Relaxed crystal structures

InSbSe (C2/m), relaxed in r2SCAN+rVV10:
{"group": "C2/m", "cell": {"a": 7.228, "b": 4.023, "c": 12.027, "beta": 75.55}, "sites": [["In", "4i", 0.9346, 0, 0.2649], ["Sb", "4i", 0.627, 0, 0.0727], ["Se", "4i", 0.2169, 0, 0.3727]]}

In2SbHSe2 (P21/m), no spin, relaxed in r2SCAN+rVV10:
{"group": "P2_1/m", "cell": {"a": 7.024, "b": 4.071, "c": 11.666, "beta": 96.98}, "sites": [["Sb", "2e", 0.8673, 0.75, 0.0224], ["In", "2e", 0.0111, 0.75, 0.2584], ["In", "2e", 0.5408, 0.25, 0.2547], ["Se", "2e", 0.3779, 0.75, 0.3473], ["Se", "2e", 0.8853, 0.25, 0.3746], ["H", "2e", 0.5597, 0.25, 0.1086]]}

CdSb4Se7 (P-3m1), relaxed in r2SCAN+rVV10:
{"group": "P-3m1", "cell": {"a": 4.044, "c": 22.407}, "sites": [["Cd", "1a", 0, 0, 0], ["Sb", "2d", "1/3", "2/3", 0.155], ["Sb", "2d", "1/3", "2/3", 0.4165], ["Se", "1b", 0, 0, 0.5], ["Se", "2c", 0, 0, 0.2225], ["Se", "2d", "1/3", "2/3", 0.6521], ["Se", "2d", "1/3", "2/3", 0.9298]]}

CdSb4Se7 (C2/m), relaxed in r2SCAN+rVV10:
{"group": "C2/m", "cell": {"a": 13.503, "b": 4.055, "c": 12.389, "beta": 106.08}, "sites": [["Cd", "2a", 0, 0, 0], ["Sb", "4i", 0.3258, 0, 0.1568], ["Sb", "4i", 0.1244, 0, 0.4394], ["Se", "4i", 0.9699, 0, 0.2048], ["Se", "4i", 0.3427, 0, 0.95], ["Se", "4i", 0.7347, 0, 0.3581], ["Se", "2d", 0, 0.5, 0.5]]}
